Relaxed crystal structures

AcPd2Al5 (Immm), relaxed in r2SCAN:
{"group": "Immm", "cell": {"a": 4.189, "b": 7.297, "c": 10.046}, "sites": [["Ac", "2a", 0, 0, 0], ["Pd", "4j", 0.5, 0, 0.2623], ["Al", "2d", 0.5, 0, 0.5], ["Al", "8l", 0, 0.1865, 0.3464]]}

Y2Al3Si (R-3m), relaxed in r2SCAN:
{"group": "R-3m", "cell": {"a": 5.478, "c": 13.396}, "sites": [["Y", "6c", 0, 0, 0.3762], ["Si", "3a", 0, 0, 0], ["Al", "9d", 0.5, 0, 0.5]]}
